Relaxed structures from a DFT study of the asymmetric 43.1° grain boundary (3 -15 5)/(13 -9 3) (Σ37) in CsCl-type RuAl

They can include metastable forms and reference structures, such as a clean host or a free molecule. Learned potentials proposed many of the starting structures, and made any amorphous part.

A form of the boundary (161 Al and 161 Ru atoms), relaxed in r2SCAN:
322
Lattice="9.4332 0 0.0114 -0.9433 15.1813 0.0021 -1.273 2.441 30.4616" pbc="T T T"
Ru 6.123 3 0.105
Al 7.068 13.635 0.206
Ru -0.471 9.067 0.276
Al 1.429 4.465 0.353
Ru 2.365 15.102 0.467
Al 4.245 10.539 0.562
Ru 6.125 5.931 0.662
Al 8.004 1.36 0.75
Ru -0.461 11.997 0.812
Al 1.437 7.403 0.892
Ru 3.304 2.83 1.02
Al 4.24 13.469 1.132
Ru 6.131 8.889 1.215
Al 8.001 4.296 1.321
Ru -0.467 14.935 1.394
Al 1.438 10.371 1.459
Ru 3.306 5.752 1.57
Al 5.18 1.189 1.694
Al 8.018 7.21 1.835
Ru 6.12 11.829 1.779
Ru 0.471 2.648 1.933
Al 1.424 13.291 2.026
Ru 3.313 8.697 2.108
Al 5.192 4.105 2.248
Ru 6.118 14.748 2.343
Al 8.028 10.201 2.387
Ru 0.485 5.577 2.468
Al 2.359 1.036 2.613
Ru 3.309 11.663 2.701
Al 5.198 7.036 2.762
Ru 7.062 2.469 2.905
Al 8.03 13.111 2.93
Ru 0.49 8.536 2.977
Al 2.34 3.935 3.158
Al 5.164 10.017 3.348
Ru 3.277 14.579 3.307
Al 8.935 0.882 3.548
Ru 7.092 5.407 3.481
Ru 0.481 11.487 3.593
Al 2.34 6.879 3.681
Ru 4.226 2.29 3.853
Ru 7.082 8.363 3.937
Al 8.957 3.73 4.024
Al 5.107 12.955 3.952
Al 2.4 9.856 4.172
Ru 0.468 14.404 4.168
Ru 4.213 5.24 4.368
Al 6.09 0.696 4.501
Al -0.449 6.78 4.507
Ru 7.047 11.318 4.534
Ru 1.39 2.133 4.767
Al 2.309 12.766 4.849
Ru 4.29 8.144 4.886
Al 6.064 3.582 4.974
Al -0.516 9.696 5.002
Ru 7.04 14.21 5.054
Ru 1.304 5.048 5.324
Al 3.236 0.478 5.472
Al 6.078 6.518 5.487
Ru 4.22 11.116 5.578
Al -0.48 12.647 5.633
Ru 1.353 8.15 5.721
Ru 7.957 2.096 5.85
Al 3.216 3.418 5.825
Al 6.186 9.454 5.962
Ru 8.114 5.004 6.149
Al -0.51 15.486 6.147
Ru 4.13 14.122 6.239
Al 3.096 6.399 6.322
Ru 1.302 10.768 6.379
Al 6.021 12.515 6.536
Al 3.252 9.141 6.799
Ru 5.167 1.814 6.877
Al 0.54 3.119 6.951
Al 6.217 15.338 6.977
Al 0.483 6.548 7.19
Ru 8.35 9.082 7.413
Al 2.908 12.267 7.353
Ru 1 13.841 7.405
Ru 6.348 4.085 7.555
Ru 2.438 1.498 7.73
Al 7.352 6.757 7.793
Ru 5.401 8.374 8.041
Al -0.291 11.556 7.962
Ru 3.866 3.618 8.186
Ru 7.524 13.454 8.235
Al 4.674 5.996 8.348
Al 6.553 10.679 8.428
Ru -0.086 0.828 8.458
Ru 1.691 4.789 8.507
Ru 2.595 7.463 8.64
Ru 4.747 12.391 8.824
Ru 7.238 2.013 8.856
Al 3.674 10.037 9.097
Al 8.392 4.436 9.159
Al 0.824 9.251 9.234
Al 5.388 14.779 9.206
Ru 1.769 11.647 9.429
Ru 4.46 1.336 9.499
Ru -0.162 6.851 9.453
Al 2.718 14.04 9.453
Al 7.36 8.494 9.927
Al 5.541 3.688 9.996
Ru 6.48 6.051 9.955
Ru 8.369 10.86 10.089
Al -0.096 13.311 10.057
Ru 0.838 15.69 10.06
Al 2.646 2.917 10.357
Ru 3.572 5.305 10.45
Al 4.532 7.724 10.508
Ru 5.546 10.105 10.643
Al 6.501 12.552 10.669
Ru 7.442 14.958 10.687
Al -0.161 2.144 10.856
Ru 0.803 4.582 10.93
Al 1.764 6.967 11.098
Ru 2.637 9.339 11.171
Al 3.635 11.766 11.23
Ru 4.549 14.16 11.341
Al 6.45 1.381 11.405
Ru 7.466 3.761 11.512
Al 8.334 6.182 11.72
Ru -0.144 8.61 11.682
Al 0.818 11.023 11.806
Ru 1.75 13.428 11.825
Al 2.691 15.798 11.977
Ru 4.554 2.989 12.116
Al 5.518 5.39 12.241
Ru 6.437 7.814 12.276
Al 7.405 10.225 12.402
Ru -1.084 12.649 12.408
Al -0.143 15.028 12.514
Ru 1.72 2.237 12.582
Al 2.678 4.64 12.766
Ru 3.636 7.045 12.838
Al 4.558 9.463 12.924
Ru 5.509 11.873 12.986
Al 6.46 14.261 13.079
Ru 8.334 1.47 13.169
Al -0.143 3.869 13.327
Ru 0.801 6.281 13.398
Al 1.731 8.692 13.479
Ru 2.682 11.104 13.552
Al 3.614 13.505 13.644
Ru 4.576 15.904 13.737
Al 6.468 3.117 13.842
Ru 7.402 5.512 13.979
Al 8.343 7.935 14.013
Ru -0.144 10.343 14.121
Al 0.802 12.756 14.159
Ru 1.733 15.149 14.292
Al 3.612 2.351 14.41
Ru 4.574 4.749 14.517
Al 5.516 7.164 14.595
Ru 6.456 9.577 14.689
Al 7.396 11.993 14.734
Ru -1.082 14.392 14.838
Al 0.791 1.607 14.942
Ru 1.738 3.994 15.06
Al 2.685 6.396 15.158
Ru 3.627 8.814 15.231
Al 4.569 11.233 15.305
Ru 5.515 13.635 15.403
Al 6.462 16.022 15.52
Ru 8.336 3.236 15.625
Al -0.142 5.636 15.728
Ru 0.798 8.051 15.774
Al 1.738 10.465 15.868
Ru 2.68 12.88 15.946
Al 3.641 15.278 16.052
Ru 5.521 2.48 16.17
Al 6.451 4.873 16.303
Ru 7.397 7.286 16.341
Al -1.089 9.693 16.45
Ru -0.148 12.117 16.484
Al 0.786 14.512 16.62
Ru 2.678 1.725 16.725
Al 3.64 4.124 16.818
Ru 4.571 6.524 16.911
Al 5.522 8.936 16.984
Ru 6.453 11.348 17.064
Al 7.397 13.76 17.136
Ru -1.081 16.159 17.293
Al 0.794 3.368 17.384
Ru 1.744 5.755 17.477
Al 2.695 8.166 17.539
Ru 3.618 10.583 17.624
Al 4.575 12.989 17.696
Al 7.397 2.6 17.948
Ru 5.533 15.392 17.88
Ru 8.338 4.98 18.054
Al -0.151 7.403 18.061
Ru 0.817 9.815 18.187
Al 1.736 12.239 18.222
Ru 2.7 14.639 18.346
Al 4.563 1.83 18.485
Ru 5.504 4.201 18.638
Al 6.435 6.606 18.657
Al -1.08 11.447 18.742
Ru 7.398 9.019 18.781
Ru -0.212 13.868 18.951
Ru 2.705 3.469 19.122
Al 0.804 16.248 19.057
Al 3.619 5.863 19.233
Ru 4.617 8.29 19.292
Al 5.49 10.662 19.364
Ru 6.451 13.047 19.532
Al 7.414 15.485 19.606
Ru -0.189 2.671 19.775
Al 0.753 5.077 19.793
Ru 1.708 7.524 19.819
Al 2.721 9.904 19.954
Ru 3.682 12.324 20.013
Al 4.607 14.711 20.105
Ru 6.416 1.939 20.403
Al 7.35 4.318 20.405
Ru -1.115 6.769 20.373
Al -0.107 9.135 20.536
Ru 0.774 11.578 20.507
Al 1.712 13.941 20.466
Al 4.536 3.589 21.009
Ru 5.485 5.981 21.033
Ru 7.416 10.778 21.01
Ru 2.794 16.293 20.963
Al 6.43 8.377 21.229
Al 1.866 2.85 21.256
Al -1.138 13.193 21.304
Al 3.58 7.592 21.365
Ru 2.507 5.238 21.638
Ru 0.016 15.615 21.607
Ru 4.659 10.166 21.823
Al 0.7 6.949 22.035
Ru 5.563 12.839 21.956
Ru 7.34 16.801 22.004
Al 2.579 11.632 22.114
Ru -0.271 4.174 22.227
Ru 3.388 14.011 22.277
Ru 1.852 9.255 22.422
Al 7.545 6.072 22.501
Al -0.098 10.872 22.67
Ru 4.816 16.131 22.732
Ru 0.905 13.544 22.908
Ru -1.096 8.547 23.05
Ru 6.254 3.788 23.057
Al 4.346 5.362 23.11
Al 6.77 11.081 23.273
Al 1.037 2.291 23.485
Al 6.714 14.51 23.511
Ru 2.086 15.815 23.585
Al 4.002 8.488 23.663
Al 1.233 5.114 23.927
Ru 5.952 6.861 24.084
Al 4.157 11.229 24.141
Ru 3.124 3.507 24.224
Al 7.764 2.143 24.315
Ru -0.86 12.625 24.314
Al 1.068 8.175 24.5
Al 4.038 14.21 24.638
Ru -0.703 15.533 24.613
Ru 5.9 9.479 24.742
Al 7.734 4.982 24.83
Ru 3.034 6.513 24.885
Al 1.176 11.111 24.976
Al 4.017 17.15 24.99
Ru 5.95 12.581 25.139
Ru 0.214 3.419 25.409
Al 7.77 7.933 25.461
Al 1.19 14.047 25.488
Al 4.945 4.863 25.614
Ru 2.963 9.484 25.577
Ru 5.864 15.496 25.696
Ru 0.206 6.311 25.929
Al 7.702 10.848 25.956
Al 1.164 16.932 25.961
Ru 3.04 12.388 26.095
Ru 6.786 3.225 26.294
Al 4.854 7.773 26.291
Al -1.703 13.898 26.438
Al 2.147 4.674 26.511
Ru 0.172 9.266 26.526
Ru 3.027 15.339 26.61
Al 4.914 10.75 26.782
Ru 6.773 6.142 26.87
Al -1.681 16.747 26.915
Ru 0.162 12.222 26.982
Al 2.09 7.612 27.114
Ru 3.977 3.049 27.156
Al 4.913 13.694 27.305
Al -0.776 4.518 27.533
Ru 6.763 9.093 27.485
Ru 0.192 15.16 27.557
Al 2.056 10.592 27.701
Ru 3.945 5.966 27.762
Al 4.895 16.593 27.85
Ru 6.769 12.052 27.994
Ru 1.136 2.881 28.119
Al -0.774 7.428 28.076
Al 2.062 13.524 28.214
Al 5.829 4.338 28.437
Ru 3.94 8.931 28.355
Ru 6.783 14.981 28.529
Al -0.764 10.418 28.627
Ru 1.134 5.8 28.683
Al 2.073 16.44 28.769
Ru 3.948 11.877 28.893
Al 5.816 7.258 29.003
Ru 7.721 2.694 29.069
Al -0.747 13.333 29.142
Ru 1.122 8.74 29.248
Al 3.014 4.16 29.331
Ru 3.95 14.799 29.443
Al 5.816 10.226 29.57
Ru 7.715 5.632 29.651
Al -0.751 16.269 29.712
Ru 1.129 11.698 29.801
Al 3.009 7.09 29.9
Ru 4.889 2.526 29.995
Al 5.825 13.164 30.11
Ru 7.724 8.562 30.186
Al 0.186 3.993 30.257
Ru 1.131 14.629 30.358
Al 2.972 10.032 30.462

A form of the boundary (163 Al and 163 Ru atoms), relaxed in r2SCAN:
326
Lattice="9.4332 0 -0.0041 -0.9433 15.1813 0.0153 -3.9744 3.3807 30.8605" pbc="T T T"
Ru 0 0 0
Al 0.935 10.598 0.101
Ru 2.833 6.037 0.159
Al 4.727 1.459 0.25
Ru 5.664 12.067 0.399
Ru 0.002 2.942 0.538
Al 7.549 7.512 0.464
Al 0.934 13.546 0.673
Al 4.722 4.411 0.82
Ru 2.823 8.977 0.751
Ru 5.662 14.995 0.94
Al 7.547 10.415 1.032
Ru -0.008 5.873 1.121
Al 1.893 1.273 1.175
Ru 2.829 11.879 1.312
Ru 6.614 2.748 1.445
Al 4.718 7.324 1.374
Al 7.558 13.354 1.589
Al 1.9 4.243 1.729
Ru -0.011 8.79 1.686
Ru 2.839 14.826 1.853
Ru 6.61 5.707 2.039
Al 4.708 10.264 1.971
Al 8.497 1.101 2.102
Ru -0.014 11.704 2.249
Ru 3.784 2.58 2.343
Al 1.891 7.157 2.284
Al 4.685 13.177 2.527
Ru 6.579 8.619 2.635
Al 8.466 4.062 2.685
Ru 0.011 14.659 2.831
Al 1.854 10.114 2.901
Al 5.642 0.934 3.044
Ru 3.773 5.54 2.959
Ru 6.577 11.532 3.18
Ru 0.946 2.418 3.277
Al 8.407 7.009 3.292
Al 1.865 12.985 3.365
Al 5.696 3.898 3.51
Ru 3.76 8.451 3.517
Ru 6.573 14.481 3.722
Al -0.992 9.923 3.832
Al 2.848 0.831 3.894
Ru 0.907 5.377 3.879
Ru 7.594 2.202 4.234
Al 5.617 6.816 4.187
Ru 3.72 11.384 4.183
Al -1.008 12.813 4.296
Al 2.776 3.741 4.363
Ru 0.899 8.269 4.423
Al 5.625 9.7 4.724
Ru 3.642 14.215 4.747
Al -0.049 0.584 4.849
Ru 7.508 5.168 4.905
Al 2.812 6.696 5.014
Ru 4.666 2.193 5.083
Ru 0.919 11.366 5.209
Al 5.613 12.65 5.164
Al 0.064 3.508 5.313
Al 2.771 9.519 5.481
Ru 1.022 14.223 5.494
Ru 7.406 8.192 5.621
Ru 4.611 4.812 5.721
Al 5.465 15.632 5.669
Al -0.154 6.56 5.873
Al 6.571 3.195 6.155
Ru 7.526 11.075 6.165
Al 0.068 9.419 6.331
Ru 2.981 12.175 6.637
Al 2.831 15.785 6.553
Al 6.216 6.308 6.707
Ru 2.247 3.113 6.786
Ru 4.304 7.925 6.821
Ru -0.743 13.333 6.863
Ru 4.853 10.599 6.96
Al 1.236 0.793 7.152
Al 3.053 5.584 7.334
Ru -0.705 2.416 7.395
Ru 1.408 7.439 7.521
Ru 6.174 12.835 7.534
Al 7.058 15.207 7.696
Al 0.454 4.727 7.784
Ru 3.972 13.989 7.918
Ru 5.924 1.498 7.985
Al 2.383 9.763 7.996
Ru 0.285 11.234 8.136
Ru -1.363 6.427 8.185
Al 7.006 4.068 8.462
Al 1.319 13.623 8.498
Al 4.157 3.283 8.603
Al -0.643 8.809 8.598
Ru 5.1 5.686 8.796
Al 6.089 8.06 8.817
Ru 6.874 10.542 8.775
Ru 2.221 16.056 8.824
Al 1.255 2.528 9.289
Al -1.48 12.865 9.297
Ru -0.566 15.254 9.306
Al 3.224 7.355 9.433
Ru 2.271 4.897 9.458
Ru 4.272 9.7 9.508
Al 5.045 12.118 9.713
Ru 5.96 14.516 9.795
Al 7.871 1.752 9.863
Ru -0.551 4.141 10.002
Al 0.406 6.584 10.028
Ru 1.346 8.991 10.116
Al 2.26 11.355 10.208
Ru 3.189 13.801 10.305
Ru 5.976 3.372 10.537
Al 4.168 16.18 10.455
Al 6.981 5.794 10.595
Ru -1.546 8.188 10.712
Al -0.58 10.597 10.73
Ru 0.433 12.968 10.864
Ru 3.199 2.641 11.038
Al 1.288 15.394 11.082
Al 4.158 5.051 11.173
Ru 5.099 7.439 11.204
Al 6.043 9.832 11.341
Ru 6.963 12.2 11.449
Ru 0.342 1.844 11.631
Al -1.527 14.598 11.583
Al 1.31 4.25 11.765
Ru 2.259 6.67 11.784
Al 3.208 9.058 11.891
Ru 4.122 11.457 11.956
Al 5.077 13.855 12.117
Ru 6.033 16.264 12.194
Al -1.534 3.496 12.286
Ru -0.577 5.913 12.353
Al 0.377 8.301 12.444
Ru 1.301 10.697 12.536
Al 2.252 13.087 12.695
Al 5.072 2.723 12.849
Ru 3.199 15.501 12.755
Ru 6.027 5.136 12.918
Al 6.956 7.536 13.025
Ru -1.516 9.937 13.094
Al -0.572 12.334 13.195
Ru 0.361 14.725 13.326
Al 2.252 1.97 13.369
Ru 3.201 4.375 13.484
Al 4.148 6.787 13.534
Ru 5.077 9.179 13.666
Al 6.013 11.567 13.756
Ru -2.471 13.961 13.866
Al -1.518 16.378 13.948
Ru 0.36 3.606 14.047
Al 1.31 6.017 14.104
Ru 2.255 8.415 14.223
Al 3.186 10.819 14.296
Ru 4.137 13.209 14.424
Al 5.083 15.62 14.501
Ru 6.97 2.848 14.598
Al -1.519 5.261 14.668
Ru -0.569 7.661 14.779
Al 0.365 10.056 14.863
Ru 1.3 12.451 14.991
Al 2.254 14.858 15.062
Ru 4.132 2.084 15.155
Al 5.091 4.494 15.229
Ru 6.023 6.9 15.335
Al 6.968 9.296 15.424
Ru -1.521 11.692 15.52
Al -0.588 14.098 15.626
Ru 0.37 16.508 15.7
Al 2.249 3.735 15.793
Ru 3.202 6.142 15.864
Al 4.137 8.536 15.992
Ru 5.071 10.932 16.076
Al 6.022 13.331 16.188
Ru -2.468 15.744 16.258
Al -0.581 2.972 16.355
Ru 0.365 5.384 16.432
Al 1.316 7.774 16.559
Ru 2.247 10.178 16.633
Al 3.192 12.576 16.751
Ru 4.142 14.986 16.808
Al 6.02 2.214 16.907
Ru 6.973 4.632 16.989
Al -1.51 7.025 17.099
Ru -0.575 9.413 17.19
Al 0.354 11.806 17.322
Ru 1.301 14.217 17.371
Ru 4.142 3.867 17.529
Al 2.25 16.622 17.487
Al 5.074 6.258 17.661
Ru 6.018 8.655 17.761
Al -2.454 11.056 17.831
Ru -1.525 13.456 17.937
Al -0.569 15.869 18.006
Ru 1.303 3.092 18.101
Al 2.25 5.505 18.161
Ru 3.202 7.895 18.32
Al 4.125 10.291 18.411
Ru 5.08 12.68 18.503
Al 6.036 15.096 18.57
Ru -1.531 2.329 18.661
Al -0.575 4.737 18.739
Ru 0.38 7.135 18.899
Al 1.294 9.534 18.965
Ru 2.244 11.923 19.071
Al 3.193 14.342 19.091
Ru 4.161 16.748 19.224
Al 6.03 3.995 19.272
Ru -2.46 6.392 19.407
Al -1.541 8.76 19.515
Ru -0.597 11.154 19.651
Al 0.344 13.542 19.683
Al 3.214 3.198 19.774
Ru 1.304 15.951 19.818
Ru 4.069 5.625 19.991
Al 5.082 7.995 20.126
Ru 6.049 10.404 20.144
Al -2.479 12.798 20.26
Ru -1.474 15.22 20.319
Al 0.335 2.412 20.4
Ru 1.314 4.792 20.551
Al 2.242 7.237 20.648
Ru 3.156 9.602 20.739
Al 4.096 12.008 20.828
Ru 5.053 14.451 20.853
Al -3.369 16.84 20.993
Ru -1.458 4.076 21.061
Al -0.542 6.474 21.143
Ru 0.23 8.892 21.347
Al 1.278 11.238 21.422
Ru 2.232 13.695 21.397
Ru 5.068 3.338 21.549
Al 5.982 5.727 21.559
Al 3.247 16.064 21.567
Ru 2.281 2.536 22.032
Al -1.586 10.532 22.039
Ru -2.372 8.05 22.08
Ru -0.597 12.907 22.059
Al 5.146 9.783 22.258
Al 0.346 15.31 22.253
Al 3.183 4.97 22.357
Al -2.504 14.525 22.393
Ru 4.217 7.358 22.719
Ru 5.865 12.165 22.67
Ru 0.531 4.603 22.938
Al 2.12 8.829 22.859
Ru -1.422 17.094 22.871
Al 4.048 13.865 23.071
Al -2.556 3.385 23.16
Ru -1.672 5.758 23.322
Ru 3.094 11.154 23.334
Al 1.449 13.008 23.521
Ru 5.207 16.176 23.461
Al 4.21 2.618 23.688
Ru -0.351 7.994 23.896
Ru 5.245 5.26 23.992
Ru 0.198 10.667 24.034
Al -1.714 12.285 24.148
Ru 2.255 15.479 24.07
Ru 1.521 6.417 24.219
Al 1.671 2.807 24.302
Al 4.435 9.173 24.524
Ru -3.023 7.517 24.691
Al -2.069 15.397 24.701
Al 4.656 12.032 24.982
Ru -0.109 13.78 25.134
Al -0.962 2.96 25.186
Ru -2.904 10.4 25.234
Ru 3.48 4.369 25.362
Al 1.732 9.073 25.375
Al 4.439 15.084 25.543
Ru 3.583 7.227 25.646
Al -1.111 5.942 25.692
Al 1.69 11.897 25.842
Ru -0.164 16.399 25.772
Ru -3.006 13.424 25.95
Al 4.552 18.008 26.006
Ru 0.86 4.377 26.108
Al -1.122 8.893 26.132
Ru 3.604 10.323 26.433
Al 1.726 14.851 26.493
Al 5.51 5.779 26.56
Ru -3.092 16.39 26.622
Ru 0.783 7.209 26.672
Al -1.114 11.776 26.668
Al 5.494 8.669 27.023
Ru 3.595 13.215 26.976
Al 1.654 17.761 26.962
Ru -2.071 4.111 27.134
Ru 0.743 10.141 27.339
Al -1.194 14.695 27.345
Al 2.638 5.607 27.49
Al -3.905 11.583 27.563
Ru 3.556 16.174 27.578
Ru -2.075 7.061 27.675
Al -1.139 17.658 27.811
Ru 0.729 13.052 27.897
Ru 4.492 3.933 28.024
Al 2.648 8.478 27.955
Ru -2.077 9.973 28.221
Al -3.963 14.53 28.171
Al -0.183 5.416 28.329
Ru 0.718 16.012 28.513
Ru 4.516 6.889 28.606
Al 2.611 11.435 28.571
Ru -2.108 12.885 28.817
Al -3.995 17.491 28.753
Al -0.205 8.329 28.885
Ru 1.663 3.766 29.002
Al 2.603 14.349 29.127
Ru 4.513 9.802 29.17
Al -3.055 5.238 29.266
Ru -2.112 15.844 29.41
Ru 1.673 6.713 29.543
Al -0.216 11.268 29.482
Ru 4.51 12.719 29.734
Al 2.61 17.319 29.681
Al -3.045 8.177 29.823
Ru -1.159 3.597 29.916
Al -0.22 14.181 30.035
Ru 1.679 9.616 30.104
Al 3.568 5.047 30.183
Ru 4.501 15.65 30.318
Al -3.047 11.081 30.391
Ru -1.161 6.525 30.457
Al -0.224 17.133 30.605
Ru 1.67 12.556 30.696
Al 3.568 7.995 30.755
